Relaxed surfaces of Ca5Ge2N6 (C2/c)

Miller indices refer to the conventional cell with roughly a = 9.8 Å, b = 6.2 Å, c = 12.9 Å, beta = 100.8°. A slab's termination, or an adsorbate's site, needn't be the most stable one. Unless it was free, the lattice is the bulk crystal's, which may come from another functional.

A (110) slab (20 Ca, 8 Ge and 24 N atoms), relaxed in r2SCAN+rVV10 with the first 22 atoms held:
52
Lattice="5.8829 0 0 -1.8867 12.7973 0 0 0 24.037" pbc="T T F"
N 3.966 4.48 9.904
Ge -0.961 11.512 9.936
Ca 2.004 6.032 10.382
N 0.881 0.505 10.604
Ca 4.044 8.83 10.708
N -0.359 6.86 11.104
N 0.007 10.453 11.098
Ca 2.322 12.484 11.136
Ge 5.099 5.001 11.226
Ca 2.733 2.804 11.388
N 0.777 4.028 11.389
N 2.997 7.869 12.648
Ca 1.041 9.093 12.649
Ge 4.557 6.897 12.811
N 3.767 1.445 12.939
N 4.133 5.037 12.933
Ca -0.435 12.21 12.901
Ca -0.271 3.067 13.329
N 2.892 11.392 13.433
Ca 1.769 5.865 13.655
Ge 4.734 0.385 14.101
N -0.192 7.418 14.133
N 0.201 8.344 7.626
Ca 4.341 9.661 7.553
Ge 1.62 7.272 7.82
N 0.943 1.951 7.93
Ca 5.186 0.202 7.954
Ca 2.538 3.611 8.077
N 1.28 5.554 8.155
N -0.139 11.785 8.249
Ca 4.89 6.365 8.573
N 3.04 7.969 8.709
Ge 1.995 0.8 8.858
Ca 1.306 9.94 9.048
N 3.656 1.363 9.316
N 3.261 10.927 9.463
Ca -0.308 2.606 9.741
Ca 4.081 9.292 14.296
N 0.512 0.97 14.575
N 0.118 10.534 14.721
Ca 2.468 1.957 14.989
Ge 1.779 11.097 15.179
N 0.733 3.928 15.328
Ca 4.766 5.532 15.464
N 3.912 0.112 15.788
N 2.493 6.343 15.882
Ca 1.236 8.286 15.96
N 2.831 9.946 16.107
Ca -1.413 11.695 16.083
Ge 2.154 4.626 16.217
N 3.573 3.553 16.411
Ca 5.315 2.237 16.484

A (111) slab (30 Ca, 12 Ge and 36 N atoms), relaxed in r2SCAN+rVV10:
78
Lattice="5.8829 0 0 1.1661 14.2088 0 0 0 28.7615" pbc="T T F"
Ca 2.423 2.684 7.906
N 3.202 0.295 8.137
N 1.193 4.616 8.271
Ge 3.244 13.072 8.318
N 3.758 11.35 8.516
Ge 1.474 6.369 8.602
Ca 5.358 1.112 8.711
Ca 4.749 5.32 8.857
N 5.936 7.45 8.86
Ca 4.225 9.006 9.027
Ca 5.849 12.148 9.156
N 1.856 13.476 9.413
N 3.918 3.008 9.473
N 2.912 6.702 9.648
Ca 2.641 0.89 10.49
Ca 1.961 4.326 10.645
N 0.748 2.153 10.655
Ca 1.336 8.409 10.689
N 6.063 10.511 10.849
Ca 2.88 11.609 10.785
Ge 5.074 3.073 10.888
N 3.335 9.23 11.442
N 5.476 4.842 11.462
N 4.933 13.312 11.46
Ca 4.109 6.86 11.66
Ge 4.973 9.576 12.143
Ge 5.947 11.925 12.128
Ca 5.694 0.465 12.165
N 4.125 2.481 12.514
N 5.915 8.158 12.793
N 1.697 12.352 12.787
Ge 4.547 4.273 13.061
N 2.978 5.25 13.19
N 4.863 10.977 13.446
Ca 3.71 13.175 13.53
Ca 2.333 10.052 13.602
Ca 1.785 3.034 13.663
Ca 1.012 6.356 13.715
N 0.951 0.827 14.236
N 5.652 4.272 14.525
Ca 6.758 12.952 15.047
Ca 4.818 2.065 15.098
Ca 4.059 6.133 15.232
Ca 5.436 9.257 15.159
N 2.906 8.331 15.315
N 4.792 14.058 15.572
Ge 2.057 0.826 15.701
N 6.073 6.956 15.974
N 1.855 11.15 15.969
N 2.478 2.618 16.247
Ca 0.91 4.635 16.596
Ge 1.822 7.383 16.634
Ge 2.797 9.732 16.618
Ca 3.66 12.448 17.102
N 1.128 0.257 17.3
N 2.836 5.996 17.301
N 4.434 10.078 17.32
Ge 1.53 2.027 17.874
N 1.706 8.797 17.912
Ca 4.889 7.699 17.976
Ca 4.643 0.774 18.117
N 5.856 2.946 18.107
Ca 6.434 10.899 18.072
Ca 3.963 4.209 18.272
N 4.858 12.606 19.114
N 2.686 2.091 19.289
N 5.914 5.832 19.349
Ca 1.921 7.16 19.606
Ca 3.544 10.302 19.734
N 1.833 11.858 19.902
Ca 3.021 13.988 19.905
Ca 1.246 3.987 20.05
N 4.012 7.959 20.245
Ge 6.296 12.939 20.159
Ge 4.526 6.236 20.444
N 5.411 0.483 20.491
N 3.402 4.805 20.624
Ca 4.18 2.415 20.856

A (112) slab (60 Ca, 24 Ge and 72 N atoms), relaxed in r2SCAN+rVV10 with the first 60 atoms held:
156
Lattice="11.7657 0 0 -1.664 17.1233 0 0 0 26.6072" pbc="T T F"
N 2.693 6.396 11.199
N 8.576 6.396 11.199
Ca 5.556 0.29 11.35
Ca 11.439 0.29 11.35
Ca 4.323 9.948 11.418
Ca 10.206 9.948 11.418
N 1.303 3.841 11.568
N 7.186 3.841 11.568
N 3.115 12.067 11.942
N 8.998 12.067 11.942
Ca -0.213 13.041 12.007
Ca 5.67 13.041 12.007
Ca 1.214 8.21 12.065
Ca 7.097 8.21 12.065
N 0.432 10.601 12.349
N 6.315 10.601 12.349
Ca 4.822 4.07 12.642
Ca 10.705 4.07 12.642
Ge 1.727 5.402 12.586
Ge 7.61 5.402 12.586
N 3.966 1.769 12.651
N 9.849 1.769 12.651
Ca 1.069 16.662 12.833
Ca 6.952 16.662 12.833
N 0.166 6.277 13.039
N 6.049 6.277 13.039
Ge 2.092 10.819 13.057
Ge 7.975 10.819 13.057
N 3.06 9.274 13.35
N 8.943 9.274 13.35
N 2.103 14.643 13.257
N 7.985 14.643 13.257
N 0.777 0.517 13.568
N 6.66 0.517 13.568
Ge 3.07 13.099 13.551
Ge 8.953 13.099 13.551
Ca 4.093 7.255 13.775
Ca 9.976 7.255 13.775
Ge 5.099 1.392 14.021
Ge 10.982 1.392 14.021
Ca 2.004 2.724 13.965
Ca 7.887 2.724 13.965
N 2.86 5.025 13.957
N 8.743 5.025 13.957
N -1.153 13.316 14.258
N 4.73 13.316 14.258
Ca 3.948 15.707 14.542
Ca 9.831 15.707 14.542
Ca -0.508 10.876 14.6
Ca 5.375 10.876 14.6
N 2.047 11.85 14.665
N 7.93 11.85 14.665
N 5.524 2.953 15.039
N 11.406 2.953 15.039
Ca 0.839 13.97 15.19
Ca 6.722 13.97 15.19
Ca 1.27 6.504 15.257
Ca 7.153 6.504 15.257
N 4.133 0.398 15.408
N 10.016 0.398 15.408
Ca 3.465 4.926 7.646
Ca 7.36 13.642 7.591
N 4.036 7.003 8.119
N 10.03 7.11 8.107
N 6.157 15.41 8.141
N 0.166 15.564 8.133
Ca 2.527 15.914 8.101
Ca 10.238 11.739 8.291
Ca 4.004 11.807 8.279
N 9.395 13.9 8.447
Ca 9.399 16.413 8.395
Ca 7.775 7.318 8.59
N 1.381 5.144 8.692
N 3.387 13.922 8.663
Ca 1.784 7.511 8.773
Ge 4.521 8.55 8.824
Ge 10.419 8.648 8.826
N 7.009 5.156 8.881
Ge -0.625 14.19 9.123
Ca 0.09 3.202 9.244
N 3.236 9.785 9.163
N 9.171 9.933 9.167
N 6.026 12.564 9.219
Ge 5.11 14.234 9.193
Ca 6.072 3.104 9.418
N 0.891 1.015 9.52
N 6.912 0.984 9.639
N 0.142 12.604 9.606
Ge 6.196 16.557 9.615
Ge 0.21 16.585 9.701
N 3.966 3.977 9.804
N 5.955 8.574 9.928
N 0.066 8.674 10.001
Ca 7.191 10.747 9.982
N 9.907 3.972 10.063
Ge 8.281 4.822 10.128
Ca 10.909 6.125 10.062
Ca 1.334 10.788 10.092
Ge 2.362 4.835 10.199
Ca 5.218 6.102 10.211
N 7.906 16.725 10.275
N 1.904 16.705 10.357
Ca 2.837 2.024 10.672
Ca 8.781 2.018 10.682
N -0.879 15.27 10.731
Ca 2.523 14.268 10.79
Ca 8.501 14.375 10.76
N 5.242 15.182 10.843
N 5.803 8.735 15.764
Ca 2.544 9.542 15.847
Ca 8.522 9.649 15.817
Ca 3.928 4.776 15.925
Ca 9.872 4.77 15.935
N 0.159 8.647 15.876
N 3.139 7.192 16.332
N 9.141 7.212 16.25
Ca 7.491 0.692 16.396
Ge 10.347 1.959 16.409
Ca 1.8 0.669 16.545
Ge 4.429 1.972 16.479
N 2.802 2.822 16.545
Ca 9.711 13.13 16.515
Ca 3.854 13.17 16.625
N -0.787 15.243 16.606
N 5.09 15.343 16.679
N 8.743 2.817 16.804
Ge 10.835 7.332 16.906
N 5.797 5.81 16.968
Ge 4.849 7.361 16.992
N -0.863 11.313 17.002
N 0.052 5.779 17.087
Ca 6.637 3.69 17.189
Ca 0.854 3.592 17.364
Ge 5.935 9.683 17.414
N 5.019 11.353 17.388
N 1.874 13.984 17.44
N 7.809 14.132 17.444
Ge -0.096 9.728 17.484
N 5.7 1.638 17.726
Ge 0.626 15.269 17.781
Ge 6.524 15.367 17.783
Ca 9.261 16.406 17.834
N 11.328 1.65 17.915
N 7.658 9.995 17.945
Ca 3.27 16.599 18.018
Ca 1.646 7.505 18.212
N 1.65 10.017 18.16
Ca 7.041 12.11 18.328
Ca 0.807 12.178 18.316
Ca 8.518 8.003 18.506
N 10.879 8.353 18.474
N 4.888 8.508 18.467
N 1.015 16.807 18.5
N 7.009 16.914 18.488
Ca 9.244 1.868 18.961
Ca 3.685 10.276 19.017
